Relaxed structures from a DFT study of N on O's site next to interstitial F in InGaZnO4 (P2/m)

They can include metastable forms and reference structures, such as a clean host or a free molecule. Learned potentials proposed many of the starting structures, and made any amorphous part.

A periodic cell (FGa24In24NO95Zn24, charge -1, net moment 1 μB), relaxed in HSE06:
169
Lattice="-9.4983 3.2922 -8.6329 -2.0037 -9.8765 8.6329 -7.7547 6.5843 8.6329" pbc="T T T"
O -11.462 4.931 -5.429
O -8.615 3.294 -5.316
In -10.502 0.001 -4.327
In -7.632 1.645 -4.319
In -10.507 3.29 -4.289
O -6.652 0.015 -3.303
O -12.4 3.279 -3.284
O -9.562 -1.651 -3.187
O -9.552 1.635 -3.186
Zn -12.447 -0.036 -1.341
Zn -6.686 0.004 -1.323
Ga -3.804 1.64 -1.252
Zn -12.459 3.254 -1.264
Zn -6.669 3.27 -1.344
Zn -12.456 6.63 -1.254
Ga -15.332 8.248 -1.259
Ga -9.558 -1.646 -1.24
Ga -9.55 1.641 -1.236
Ga -9.505 4.922 -1.215
O -10.47 -3.289 -1.039
O -10.469 -0.005 -1.041
O -4.706 -0.01 -1.05
O -13.499 1.568 -1.026
O -10.447 3.276 -1.038
O -7.714 -1.641 -0.934
O -7.706 1.643 -0.925
O -13.44 4.944 -0.945
O -9.422 4.971 0.838
O -9.55 -4.933 0.927
O -9.545 -1.644 0.926
O -3.791 -1.643 0.94
O -9.536 1.642 0.93
O -3.793 1.636 0.926
O -12.642 3.149 0.912
O -15.255 4.936 0.918
O -15.335 8.264 0.928
O -12.55 -3.312 1.045
O -6.788 -3.278 1.042
O -12.551 -0.04 1.038
O -6.782 0.003 1.041
O -1.056 -0.002 1.044
O -12.639 6.725 0.957
O -6.765 3.281 1.05
Ga -7.709 -4.914 1.239
Ga -7.702 -1.635 1.238
Ga -13.495 1.574 1.241
Zn -10.588 -6.564 1.333
Zn -10.567 -3.289 1.321
Zn -4.805 -3.289 1.319
Ga -13.463 -1.672 1.25
Ga -1.953 -1.652 1.254
Zn -10.568 0.009 1.324
Zn -4.806 -0.005 1.342
Ga -7.698 1.649 1.251
Zn -10.577 3.302 1.3
Ga -13.366 4.937 1.266
Zn -16.286 6.573 1.319
F -11.545 4.922 1.996
O -7.712 -4.928 3.185
O -13.461 -1.656 3.192
O -7.706 -1.636 3.177
O -1.955 -1.642 3.199
O -13.465 1.629 3.187
O -7.687 1.638 3.196
O -13.582 4.935 3.234
O -7.7 4.933 3.181
O -13.469 8.249 3.193
O -10.614 -3.298 3.303
O -4.855 -3.282 3.308
O -10.605 -0.011 3.307
O -4.843 0.007 3.328
O -10.558 3.186 3.348
O -16.361 3.282 3.31
O -4.848 3.284 3.33
O -16.367 6.586 3.31
O -10.571 6.678 3.374
In -6.755 -6.584 4.307
In -9.637 -4.939 4.328
In -3.881 -4.935 4.296
In -12.51 -3.297 4.317
In -6.76 -3.291 4.299
In -15.384 -1.65 4.347
In -9.631 -1.649 4.296
In -3.881 -1.645 4.341
In -12.505 0 4.309
In -6.749 0.004 4.317
In -15.382 1.645 4.321
In -12.504 3.293 4.271
In -6.756 3.287 4.322
In -15.402 4.936 4.344
In -9.641 4.929 4.275
In -12.516 6.58 4.286
In -9.617 1.622 4.356
In -3.878 1.645 4.372
O -8.65 -6.588 5.303
O -2.894 -6.571 5.323
O -14.401 -3.283 5.336
O -8.657 -3.278 5.3
O -2.897 -3.311 5.303
O -14.397 0.006 5.317
O -8.648 -0.014 5.329
O -14.399 3.274 5.327
O -8.642 3.303 5.331
O -5.826 -8.221 5.447
O -11.553 -4.944 5.431
O -5.807 -4.938 5.428
O -11.548 -1.634 5.421
O -5.835 -1.649 5.418
O -17.312 1.648 5.441
O -11.562 4.932 5.41
O -11.573 1.639 5.451
O -5.811 1.644 5.463
Zn -2.948 -6.597 7.313
Zn -8.699 -3.283 7.291
Zn -14.443 0.023 7.303
Zn -8.679 0.007 7.323
Zn -14.442 3.299 7.303
Zn -8.686 3.297 7.31
Zn -8.707 6.576 7.3
Ga -5.812 -4.946 7.373
Ga -5.826 -1.666 7.366
Ga -11.545 -1.627 7.376
Ga -17.314 1.65 7.384
Ga -5.78 1.647 7.428
Ga -11.556 1.654 7.383
Ga -11.555 4.938 7.364
N -12.474 -3.289 7.516
O -6.706 -6.592 7.588
O -9.641 -4.958 7.624
O -6.726 -3.31 7.565
O -15.513 -1.574 7.633
O -18.24 0.018 7.582
O -12.461 0.016 7.605
O -6.706 -0.006 7.594
O -12.463 3.301 7.597
O -6.712 3.296 7.603
O -3.968 -8.239 7.687
O -3.974 -4.964 7.698
O -9.702 -1.628 7.712
O -15.474 1.667 7.703
O -9.713 1.651 7.7
O -9.723 4.933 7.702
O -5.802 -4.95 9.565
O -11.555 -1.67 9.57
O -5.825 -1.678 9.55
O -11.542 1.647 9.569
O -8.774 -3.284 9.67
O -14.552 0.037 9.674
O -8.787 0.002 9.68
O -8.789 3.293 9.68
Ga -3.965 -8.243 9.898
Ga -9.647 -4.939 9.87
Ga -15.507 -1.574 9.877
Ga -9.705 -1.649 9.872
Zn -12.566 -0.01 9.947
Ga -9.699 1.646 9.872
Zn -6.803 -6.598 9.977
Zn -12.599 -3.296 10.012
Zn -6.818 -3.31 9.969
Zn -6.786 0.006 9.953
O -9.7 -1.644 11.821
O -9.703 1.643 11.817
O -12.608 0.011 11.939
O -6.858 -3.302 11.957
In -8.766 -3.295 12.945
In -8.756 -0.003 12.933
In -11.624 -1.625 12.992
O -10.651 -3.311 13.954
O -7.836 -4.938 14.063

A periodic cell (FGa24In24NO95Zn24, charge -2), relaxed in HSE06:
169
Lattice="-9.4983 3.2922 -8.6329 -2.0037 -9.8765 8.6329 -7.7547 6.5843 8.6329" pbc="T T T"
O -11.43 4.938 -5.465
O -8.607 3.32 -5.298
In -10.501 0 -4.336
In -7.627 1.652 -4.307
In -10.502 3.286 -4.304
O -6.67 -0.037 -3.378
O -9.535 -1.649 -3.258
O -12.395 3.289 -3.336
O -9.562 1.657 -3.183
Zn -6.709 -0.014 -1.407
Ga -9.538 -1.639 -1.339
Zn -12.42 -0.013 -1.332
Zn -6.709 3.292 -1.303
Zn -12.529 3.374 -1.32
Zn -12.532 6.505 -1.32
Ga -3.804 1.632 -1.241
Ga -9.567 1.658 -1.243
Ga -9.587 4.943 -1.232
Ga -15.257 8.268 -1.214
O -10.449 -3.271 -1.058
O -10.444 -0.014 -1.067
O -4.732 -0.007 -1.042
O -7.712 1.629 -0.952
O -10.487 3.295 -1.048
O -7.722 -1.64 -0.925
O -13.416 1.612 -0.936
N -13.566 4.939 -0.818
O -9.533 -4.912 0.928
O -3.794 -1.656 0.911
O -9.541 1.645 0.906
O -3.787 1.634 0.924
O -9.555 4.94 0.939
O -12.532 -3.3 1.027
O -9.545 -1.639 0.966
O -12.514 -0.032 1.045
O -1.029 -0.005 1.038
O -6.804 3.285 1.025
O -15.248 8.316 1.01
O -6.801 -3.281 1.055
O -6.804 0.003 1.053
O -12.523 3.237 1.131
Ga -13.481 4.939 1.137
O -12.526 6.643 1.141
Ga -13.442 -1.655 1.248
Ga -1.948 -1.657 1.234
Ga -7.709 -1.644 1.235
Ga -7.71 1.639 1.244
Zn -10.554 -6.553 1.348
Ga -7.696 -4.917 1.264
Zn -10.556 -3.275 1.315
Zn -4.838 -3.276 1.338
Zn -10.549 0.002 1.337
Zn -4.823 -0.016 1.296
Ga -13.415 1.617 1.272
Zn -10.578 3.284 1.332
Zn -16.286 6.621 1.262
O -15.325 4.936 1.471
O -7.706 -4.93 3.211
O -13.45 -1.653 3.186
O -7.688 -1.663 3.183
O -1.961 -1.639 3.18
O -13.439 1.61 3.22
O -7.717 1.649 3.197
O -13.315 4.942 3.185
O -7.681 4.957 3.165
O -13.438 8.271 3.238
O -10.617 -3.304 3.309
O -4.866 -3.283 3.33
O -10.611 0.022 3.317
O -4.853 -0.033 3.274
O -16.401 3.193 3.287
O -10.577 3.266 3.32
O -4.855 3.317 3.274
O -10.579 6.608 3.318
O -16.399 6.68 3.296
In -15.347 4.936 3.993
In -3.849 1.641 4.245
In -6.753 -6.578 4.346
In -9.633 -4.937 4.34
In -3.87 -4.937 4.29
In -12.509 -3.292 4.33
In -6.755 -3.285 4.341
In -15.381 -1.656 4.33
In -9.644 -1.665 4.278
In -3.879 -1.643 4.325
In -12.499 -0.003 4.325
In -6.762 -0.007 4.301
In -15.376 1.638 4.312
In -12.489 3.294 4.289
In -6.76 3.299 4.304
In -9.638 4.962 4.287
In -12.498 6.583 4.301
In -9.61 1.649 4.386
O -14.423 3.33 5.243
O -8.659 -6.578 5.347
O -2.893 -6.579 5.32
O -14.402 -3.295 5.297
O -8.66 -3.304 5.329
O -2.896 -3.302 5.309
O -8.691 -0.108 5.28
O -14.406 -0.004 5.323
O -5.697 1.643 5.297
O -8.676 3.407 5.286
O -5.796 -4.943 5.448
O -11.569 -1.65 5.441
O -17.312 1.637 5.449
O -5.799 -8.236 5.459
O -11.564 -4.931 5.451
O -5.803 -1.636 5.456
O -11.56 1.651 5.455
O -11.544 4.946 5.454
F -7.702 1.642 6.594
Ga -5.848 1.643 7.219
Zn -14.471 3.321 7.216
Zn -2.935 -6.589 7.304
Zn -8.698 -3.279 7.318
Zn -14.45 0.012 7.312
Zn -8.67 0.015 7.328
Zn -8.66 3.276 7.328
Zn -8.68 6.565 7.311
Ga -5.797 -4.951 7.394
Ga -5.755 -1.689 7.421
Ga -11.571 -1.65 7.391
Ga -17.297 1.661 7.384
Ga -11.621 1.654 7.393
Ga -11.554 4.929 7.381
O -6.719 -6.595 7.594
O -12.494 -3.286 7.588
O -6.71 -3.316 7.578
O -18.203 0.023 7.599
O -12.487 -0.004 7.595
O -12.513 3.303 7.581
O -3.959 -8.238 7.704
O -9.735 -4.932 7.709
O -3.954 -4.949 7.695
O -15.43 -1.618 7.709
O -9.727 -1.642 7.699
O -15.456 1.674 7.683
O -9.712 4.936 7.711
O -6.623 -0.102 7.761
O -9.841 1.653 7.791
O -6.622 3.389 7.764
O -5.783 -4.956 9.548
O -5.743 -1.739 9.625
O -11.548 -1.642 9.564
O -11.615 1.655 9.643
O -8.787 -3.288 9.657
O -14.541 0.037 9.696
O -8.809 0 9.669
O -8.805 3.29 9.676
Ga -9.743 1.647 9.838
Ga -3.943 -8.239 9.858
Zn -6.819 -6.591 9.937
Ga -9.713 -4.93 9.864
Zn -12.585 -3.283 9.948
Ga -15.428 -1.617 9.917
Ga -9.704 -1.638 9.87
Zn -6.786 -0.042 9.888
Zn -6.813 -3.322 9.981
Zn -12.574 -0.007 9.975
O -9.71 -1.657 11.819
O -9.716 1.641 11.807
O -6.864 -3.319 11.961
O -12.613 -0.009 11.967
In -8.754 -0.003 12.929
In -8.755 -3.296 12.961
In -11.622 -1.641 12.961
O -10.645 -3.276 13.963
O -7.809 -4.952 14.09

A periodic cell (FGa24In24NO95Zn24, charge -1, net moment 1 μB), relaxed in DD-r2SCAN (24.7% exact exchange):
169
Lattice="-9.4467 3.2725 -8.5453 -1.9887 -9.8174 8.5453 -7.7065 6.545 8.5453" pbc="T T T"
O -11.395 4.903 -5.376
O -8.564 3.275 -5.264
In -10.441 0.003 -4.28
In -7.587 1.637 -4.274
In -10.445 3.272 -4.245
O -6.611 0.017 -3.264
O -12.327 3.26 -3.246
O -9.508 -1.64 -3.149
O -9.496 1.627 -3.148
Zn -12.37 -0.035 -1.316
Zn -6.643 0.005 -1.3
Zn -6.627 3.25 -1.32
Ga -9.502 -1.634 -1.218
Ga -9.495 1.633 -1.214
Ga -3.782 1.631 -1.23
Zn -12.383 3.235 -1.246
Ga -9.45 4.892 -1.2
Zn -12.386 6.595 -1.238
Ga -15.245 8.2 -1.238
O -10.406 -3.268 -1.021
O -10.406 -0.003 -1.025
O -4.676 -0.01 -1.032
O -13.42 1.56 -1.009
O -10.386 3.26 -1.023
O -7.668 -1.63 -0.925
O -7.661 1.634 -0.916
O -13.359 4.915 -0.935
O -9.366 4.945 0.836
O -9.489 -4.902 0.921
O -9.485 -1.631 0.92
O -3.764 -1.633 0.934
O -9.477 1.636 0.922
O -3.767 1.627 0.918
O -12.565 3.134 0.908
O -15.16 4.908 0.91
O -15.243 8.215 0.92
O -12.474 -3.292 1.032
O -6.746 -3.256 1.029
O -12.474 -0.039 1.025
O -6.74 0.005 1.028
O -1.047 -0.002 1.03
O -6.723 3.262 1.037
O -12.563 6.687 0.951
Ga -7.658 -4.883 1.223
Ga -13.38 -1.661 1.232
Ga -7.652 -1.624 1.222
Ga -1.937 -1.642 1.236
Ga -13.413 1.566 1.22
Ga -7.65 1.641 1.235
Zn -10.525 -6.523 1.312
Zn -10.504 -3.267 1.3
Zn -4.776 -3.269 1.299
Zn -10.505 0.013 1.304
Zn -4.777 -0.005 1.321
Zn -10.515 3.288 1.284
Ga -13.282 4.909 1.252
Zn -16.189 6.534 1.302
F -11.475 4.896 1.984
O -7.656 -1.625 3.144
O -7.65 4.906 3.146
O -7.662 -4.897 3.152
O -13.379 -1.645 3.157
O -1.939 -1.631 3.165
O -13.384 1.619 3.151
O -7.639 1.629 3.163
O -13.503 4.908 3.2
O -13.388 8.203 3.158
O -10.548 -3.277 3.267
O -4.823 -3.261 3.273
O -10.538 -0.008 3.272
O -4.811 0.008 3.292
O -10.49 3.165 3.311
O -16.263 3.265 3.275
O -4.816 3.266 3.294
O -16.268 6.547 3.276
O -10.504 6.644 3.341
In -12.428 3.275 4.221
In -9.581 4.901 4.228
In -12.44 6.542 4.239
In -6.711 -6.543 4.265
In -9.576 -4.909 4.285
In -3.854 -4.904 4.255
In -12.433 -3.275 4.273
In -6.716 -3.27 4.259
In -15.292 -1.637 4.303
In -9.571 -1.638 4.254
In -3.854 -1.634 4.299
In -12.428 0.002 4.265
In -6.705 0.005 4.276
In -15.289 1.636 4.278
In -9.557 1.613 4.317
In -3.851 1.637 4.328
In -6.713 3.27 4.278
In -15.31 4.908 4.306
O -8.596 -6.547 5.256
O -2.871 -6.528 5.277
O -14.313 -3.261 5.286
O -8.602 -3.258 5.253
O -2.876 -3.289 5.257
O -14.309 0.007 5.268
O -8.592 -0.014 5.282
O -14.308 3.255 5.277
O -8.588 3.287 5.281
O -5.791 -8.171 5.398
O -11.481 -4.914 5.379
O -5.769 -4.907 5.379
O -11.476 -1.622 5.369
O -5.796 -1.638 5.37
O -17.208 1.64 5.391
O -11.503 1.632 5.398
O -5.773 1.637 5.411
O -11.491 4.903 5.357
Zn -8.643 -3.26 7.228
Zn -14.351 0.025 7.238
Zn -14.35 3.281 7.238
Zn -8.628 3.278 7.246
Zn -8.651 6.537 7.237
Zn -2.923 -6.556 7.251
Ga -5.775 -4.915 7.308
Ga -5.789 -1.653 7.301
Ga -11.473 -1.614 7.308
Zn -8.62 0.01 7.259
Ga -17.209 1.641 7.316
Ga -11.485 1.646 7.315
Ga -11.484 4.909 7.293
N -12.397 -3.268 7.44
Ga -5.741 1.639 7.359
O -6.662 -6.551 7.518
O -6.682 -3.289 7.494
O -18.129 0.02 7.511
O -12.383 0.018 7.532
O -6.661 -0.003 7.521
O -12.384 3.283 7.526
O -6.667 3.277 7.529
O -3.941 -8.188 7.61
O -9.581 -4.927 7.551
O -3.947 -4.934 7.622
O -15.421 -1.56 7.559
O -9.642 -1.615 7.634
O -9.652 1.643 7.621
O -15.38 1.659 7.625
O -9.663 4.903 7.625
O -5.761 -4.918 9.47
O -11.481 -1.661 9.472
O -5.785 -1.665 9.454
O -11.467 1.637 9.475
O -8.719 -3.262 9.569
O -14.46 0.038 9.574
O -8.73 0.004 9.58
O -8.73 3.274 9.58
Ga -3.934 -8.193 9.791
Ga -9.583 -4.908 9.762
Ga -15.41 -1.561 9.771
Ga -9.643 -1.637 9.769
Zn -12.487 -0.011 9.842
Zn -6.742 0.01 9.847
Ga -9.634 1.638 9.769
Zn -6.759 -6.557 9.868
Zn -12.523 -3.276 9.91
Zn -6.775 -3.288 9.86
O -9.638 -1.631 11.701
O -9.639 1.636 11.697
O -6.811 -3.28 11.832
O -12.526 0.011 11.818
In -8.708 -3.273 12.814
In -8.698 -0.001 12.804
In -11.549 -1.612 12.869
O -10.581 -3.292 13.819
O -7.783 -4.906 13.925

A periodic cell (FGa24In24NO95Zn24, charge -2), relaxed in DD-r2SCAN (24.7% exact exchange):
169
Lattice="-9.4467 3.2725 -8.5453 -1.9887 -9.8174 8.5453 -7.7065 6.545 8.5453" pbc="T T T"
O -11.363 4.909 -5.407
O -8.558 3.299 -5.244
In -10.442 0 -4.283
In -7.583 1.643 -4.256
In -10.442 3.266 -4.256
O -6.633 -0.041 -3.337
O -12.323 3.269 -3.293
O -9.476 -1.64 -3.215
O -9.508 1.648 -3.141
Zn -6.668 -0.014 -1.38
Ga -9.483 -1.629 -1.31
Zn -12.345 -0.014 -1.302
Zn -6.668 3.273 -1.276
Zn -12.453 3.353 -1.293
Zn -12.457 6.466 -1.293
Ga -9.512 1.649 -1.218
Ga -3.784 1.622 -1.217
Ga -9.533 4.913 -1.208
Ga -15.17 8.216 -1.187
O -10.388 -3.251 -1.037
O -10.382 -0.014 -1.046
O -4.705 -0.007 -1.023
O -10.427 3.276 -1.027
O -7.676 -1.63 -0.907
O -13.339 1.603 -0.919
O -7.668 1.619 -0.94
N -13.492 4.909 -0.803
O -9.475 -4.883 0.923
O -3.769 -1.646 0.909
O -9.482 1.636 0.902
O -3.763 1.625 0.923
O -9.496 4.91 0.938
O -12.46 -3.281 1.017
O -6.76 -3.262 1.045
O -9.487 -1.628 0.96
O -12.44 -0.033 1.036
O -6.763 0.005 1.045
O -1.023 -0.006 1.03
O -6.764 3.266 1.017
O -15.158 8.265 1.002
O -12.448 3.217 1.125
Ga -13.399 4.908 1.138
O -12.452 6.603 1.134
Ga -7.648 -4.887 1.249
Ga -13.362 -1.646 1.235
Ga -7.66 -1.633 1.221
Ga -1.933 -1.649 1.222
Ga -7.662 1.63 1.235
Zn -10.495 -6.515 1.331
Zn -10.497 -3.255 1.296
Zn -4.81 -3.255 1.322
Zn -10.487 0.004 1.321
Zn -4.796 -0.016 1.281
Ga -13.334 1.608 1.258
Zn -10.516 3.265 1.318
Zn -16.192 6.581 1.254
O -15.235 4.906 1.472
O -7.633 4.927 3.137
O -7.659 -4.901 3.18
O -7.64 -1.653 3.152
O -13.369 -1.643 3.156
O -1.948 -1.631 3.151
O -4.824 -0.034 3.243
O -13.36 1.599 3.19
O -7.672 1.639 3.172
O -4.825 3.298 3.244
O -13.23 4.911 3.155
O -13.359 8.222 3.207
O -10.555 -3.287 3.275
O -4.836 -3.264 3.299
O -10.547 0.024 3.286
O -16.307 3.168 3.257
O -10.511 3.244 3.291
O -16.306 6.645 3.266
O -10.515 6.571 3.285
In -15.258 4.906 3.951
In -9.587 -1.658 4.235
In -3.823 1.631 4.206
In -9.581 4.934 4.246
In -6.712 -6.538 4.305
In -9.575 -4.908 4.301
In -3.846 -4.907 4.254
In -12.434 -3.273 4.292
In -6.714 -3.265 4.303
In -15.289 -1.646 4.293
In -3.854 -1.633 4.288
In -12.424 -0.004 4.288
In -6.721 -0.007 4.267
In -15.285 1.626 4.277
In -12.413 3.273 4.252
In -6.719 3.279 4.271
In -12.423 6.545 4.262
In -9.55 1.638 4.357
O -8.639 -0.114 5.236
O -5.66 1.633 5.25
O -14.338 3.314 5.197
O -8.625 3.392 5.243
O -8.605 -6.538 5.302
O -2.874 -6.539 5.277
O -14.315 -3.276 5.253
O -8.608 -3.284 5.282
O -2.877 -3.283 5.267
O -14.319 -0.005 5.28
O -5.764 -8.186 5.411
O -11.495 -4.902 5.404
O -5.761 -4.913 5.402
O -11.498 -1.642 5.394
O -5.767 -1.626 5.411
O -17.211 1.626 5.405
O -11.494 1.64 5.41
O -11.474 4.917 5.406
F -7.656 1.631 6.522
Zn -2.914 -6.551 7.246
Ga -5.815 1.633 7.154
Zn -14.382 3.303 7.156
Zn -8.625 6.523 7.25
Ga -5.762 -4.921 7.331
Zn -8.642 -3.258 7.256
Ga -11.5 -1.64 7.328
Zn -14.36 0.012 7.254
Zn -8.613 0.018 7.264
Ga -11.553 1.644 7.334
Ga -17.195 1.65 7.323
Zn -8.604 3.253 7.265
Ga -11.485 4.899 7.318
Ga -5.719 -1.678 7.359
O -6.676 -6.556 7.526
O -12.418 -3.267 7.521
O -6.668 -3.296 7.511
O -18.095 0.021 7.532
O -12.409 -0.006 7.529
O -12.437 3.284 7.514
O -3.935 -8.191 7.63
O -9.677 -4.901 7.635
O -3.93 -4.919 7.622
O -15.337 -1.61 7.639
O -9.666 -1.631 7.628
O -15.364 1.664 7.61
O -9.653 4.904 7.639
O -6.582 -0.098 7.688
O -9.78 1.642 7.711
O -6.581 3.363 7.691
O -5.745 -4.927 9.459
O -5.704 -1.729 9.531
O -11.474 -1.633 9.474
O -11.54 1.646 9.549
O -8.732 -3.268 9.563
O -14.453 0.037 9.599
O -8.753 0.001 9.574
O -8.749 3.268 9.581
Ga -9.68 1.637 9.743
Ga -3.915 -8.191 9.757
Zn -6.778 -6.552 9.835
Ga -9.65 -4.9 9.765
Zn -12.508 -3.264 9.844
Ga -15.333 -1.609 9.814
Ga -9.641 -1.628 9.77
Zn -6.745 -0.043 9.793
Zn -6.772 -3.302 9.878
Zn -12.498 -0.009 9.871
O -9.648 -1.647 11.703
O -9.654 1.631 11.692
O -6.819 -3.3 11.844
O -12.535 -0.009 11.847
In -8.698 -3.276 12.837
In -11.549 -1.631 12.836
In -8.698 -0.004 12.807
O -10.578 -3.256 13.83
O -7.758 -4.922 13.959

A periodic cell (FGa24In24NO95Zn24, charge -1, net moment 1 μB), relaxed in r2SCAN:
169
Lattice="-9.5138 3.2959 -8.5977 -2.0024 -9.8877 8.5977 -7.7605 6.5918 8.5977" pbc="T T T"
O -11.477 4.938 -5.409
O -8.626 3.301 -5.301
In -10.515 0.004 -4.308
In -7.641 1.65 -4.297
In -10.52 3.296 -4.269
O -6.656 0.017 -3.28
O -12.415 3.283 -3.254
O -9.575 -1.65 -3.165
O -9.563 1.639 -3.164
Zn -12.458 -0.038 -1.322
Zn -6.689 0.007 -1.308
Zn -6.674 3.274 -1.323
Ga -9.571 -1.645 -1.222
Ga -9.564 1.647 -1.217
Ga -3.809 1.641 -1.24
Zn -12.474 3.255 -1.247
Ga -9.519 4.934 -1.2
Zn -12.46 6.644 -1.239
Ga -15.354 8.26 -1.24
O -10.487 -3.291 -1.023
O -10.486 -0.002 -1.025
O -4.714 -0.01 -1.036
O -13.515 1.565 -1.015
O -10.464 3.286 -1.02
O -7.72 -1.639 -0.928
O -7.712 1.647 -0.918
O -13.448 4.954 -0.931
O -9.561 -4.937 0.923
O -9.555 -1.644 0.923
O -3.794 -1.644 0.935
O -9.545 1.644 0.927
O -3.796 1.638 0.922
O -12.652 3.148 0.907
O -15.275 4.943 0.914
O -9.425 4.971 0.851
O -15.358 8.277 0.922
O -12.557 -3.317 1.036
O -6.787 -3.279 1.029
O -12.557 -0.043 1.029
O -6.781 0.005 1.029
O -1.05 -0.001 1.033
O -6.76 3.283 1.038
O -12.657 6.74 0.961
Ga -7.713 -4.915 1.227
Ga -13.474 -1.676 1.237
Ga -1.951 -1.653 1.239
Ga -7.704 -1.634 1.225
Ga -13.509 1.572 1.225
Ga -7.701 1.652 1.238
Zn -10.602 -6.567 1.319
Zn -10.578 -3.291 1.306
Zn -4.808 -3.29 1.304
Zn -10.579 0.011 1.311
Zn -4.809 -0.005 1.326
Zn -10.589 3.303 1.286
Ga -13.378 4.943 1.251
Zn -16.305 6.582 1.306
F -11.555 4.93 1.97
O -7.718 -4.931 3.168
O -13.476 -1.658 3.177
O -7.711 -1.636 3.16
O -1.954 -1.641 3.182
O -13.479 1.629 3.169
O -7.693 1.641 3.18
O -13.596 4.94 3.213
O -7.696 4.94 3.163
O -13.487 8.267 3.176
O -10.622 -3.3 3.281
O -4.857 -3.283 3.285
O -10.613 -0.009 3.287
O -4.844 0.008 3.306
O -10.566 3.187 3.321
O -16.376 3.289 3.289
O -4.845 3.289 3.312
O -16.382 6.596 3.289
O -10.577 6.691 3.332
In -9.648 4.938 4.242
In -6.759 -6.588 4.293
In -9.644 -4.942 4.314
In -3.881 -4.939 4.28
In -12.52 -3.299 4.3
In -6.764 -3.293 4.284
In -15.399 -1.649 4.335
In -9.638 -1.649 4.281
In -3.882 -1.646 4.327
In -12.516 0.001 4.293
In -6.752 0.005 4.302
In -15.396 1.648 4.306
In -9.624 1.625 4.345
In -12.515 3.298 4.251
In -6.759 3.293 4.307
In -15.417 4.944 4.332
In -12.526 6.59 4.255
In -3.877 1.648 4.357
O -8.657 -6.592 5.297
O -2.893 -6.577 5.312
O -14.412 -3.286 5.334
O -8.663 -3.28 5.292
O -2.895 -3.314 5.294
O -14.409 0.007 5.31
O -8.653 -0.014 5.322
O -14.41 3.28 5.317
O -8.65 3.312 5.317
O -5.827 -8.233 5.427
O -11.564 -4.946 5.42
O -5.808 -4.941 5.413
O -11.559 -1.637 5.408
O -5.838 -1.65 5.404
O -11.583 1.642 5.435
O -5.811 1.648 5.45
O -17.329 1.653 5.427
O -11.568 4.942 5.388
Zn -2.945 -6.605 7.294
Zn -8.704 -3.283 7.276
Ga -5.832 -1.667 7.349
Zn -14.453 0.026 7.289
Zn -8.682 0.008 7.308
Zn -14.452 3.306 7.286
Zn -8.689 3.303 7.29
Ga -11.565 4.945 7.338
Zn -8.713 6.584 7.277
Ga -5.816 -4.951 7.356
Ga -11.561 -1.635 7.359
Ga -17.333 1.654 7.365
Ga -11.568 1.656 7.365
Ga -5.781 1.651 7.409
N -12.492 -3.294 7.529
O -6.734 -3.315 7.544
O -6.712 -6.6 7.565
O -9.645 -4.961 7.601
O -15.526 -1.572 7.608
O -18.264 0.022 7.559
O -12.476 0.014 7.586
O -6.712 -0.004 7.573
O -12.476 3.307 7.574
O -6.719 3.301 7.581
O -3.965 -8.248 7.66
O -3.972 -4.971 7.672
O -9.71 -1.628 7.685
O -15.487 1.673 7.674
O -9.716 1.655 7.67
O -9.728 4.94 7.674
O -5.805 -4.955 9.524
O -11.562 -1.666 9.539
O -5.83 -1.678 9.511
O -11.551 1.651 9.528
O -8.771 -3.284 9.622
O -14.558 0.041 9.626
O -8.784 0.005 9.632
O -8.787 3.299 9.633
Ga -3.961 -8.252 9.847
Ga -9.64 -4.944 9.818
Ga -15.523 -1.566 9.828
Ga -9.706 -1.649 9.826
Ga -9.7 1.651 9.823
Zn -6.802 -6.606 9.929
Zn -12.612 -3.299 9.931
Zn -6.819 -3.314 9.92
Zn -12.576 -0.007 9.898
Zn -6.789 0.009 9.905
O -9.702 -1.643 11.769
O -9.707 1.647 11.764
O -6.857 -3.304 11.901
O -12.616 0.014 11.881
In -8.768 -3.297 12.895
In -11.63 -1.625 12.934
In -8.759 -0.001 12.883
O -10.66 -3.315 13.903
O -7.837 -4.942 14.015
